Relaxed crystal structures

CrF3 (R-3c), relaxed in r2SCAN:
{"group": "R-3c", "cell": {"a": 4.945, "c": 13.252}, "sites": [["Cr", "6b", 0, 0, 0], ["F", "18e", 0.6246, 0, 0.25]]}

CrHF2 (C2/c), relaxed in r2SCAN+U:
{"group": "I2/a", "cell": {"a": 6.647, "b": 5.044, "c": 5.273, "beta": 94.16}, "sites": [["Cr", "4a", 0, 0, 0], ["H", "4e", 0.25, -0.0986, 0], ["F", "8f", 0.0527, 0.1852, 0.314]]}

Cr2F5 (C2/m), relaxed in r2SCAN+U:
{"group": "C2/m", "cell": {"a": 7.273, "b": 10.59, "c": 5.62, "beta": 111.98}, "sites": [["Cr", "4i", 0.0846, 0, 0.2672], ["Cr", "4e", 0.25, 0.25, 0], ["F", "8j", 0.269, 0.1312, 0.2646], ["F", "8j", -0.1177, 0.1246, 0.2513], ["F", "4g", 0, 0.3067, 0]]}

Cr2F5 (P-1), relaxed in r2SCAN:
{"group": "P-1", "cell": {"a": 6.462, "b": 6.416, "c": 5.627, "alpha": 86.54, "beta": 64.57, "gamma": 68.37}, "sites": [["Cr", "2i", -0.1081, 0.0272, 0.2628], ["Cr", "1d", 0.5, 0, 0], ["Cr", "1c", 0, 0.5, 0], ["F", "2i", 0.2103, -0.0319, 0.2809], ["F", "2i", -0.1643, 0.3441, 0.2689], ["F", "2i", -0.4216, 0.0919, 0.2549], ["F", "2i", -0.0455, -0.291, 0.2624], ["F", "2i", 0.3103, 0.3064, -0.0058]]}
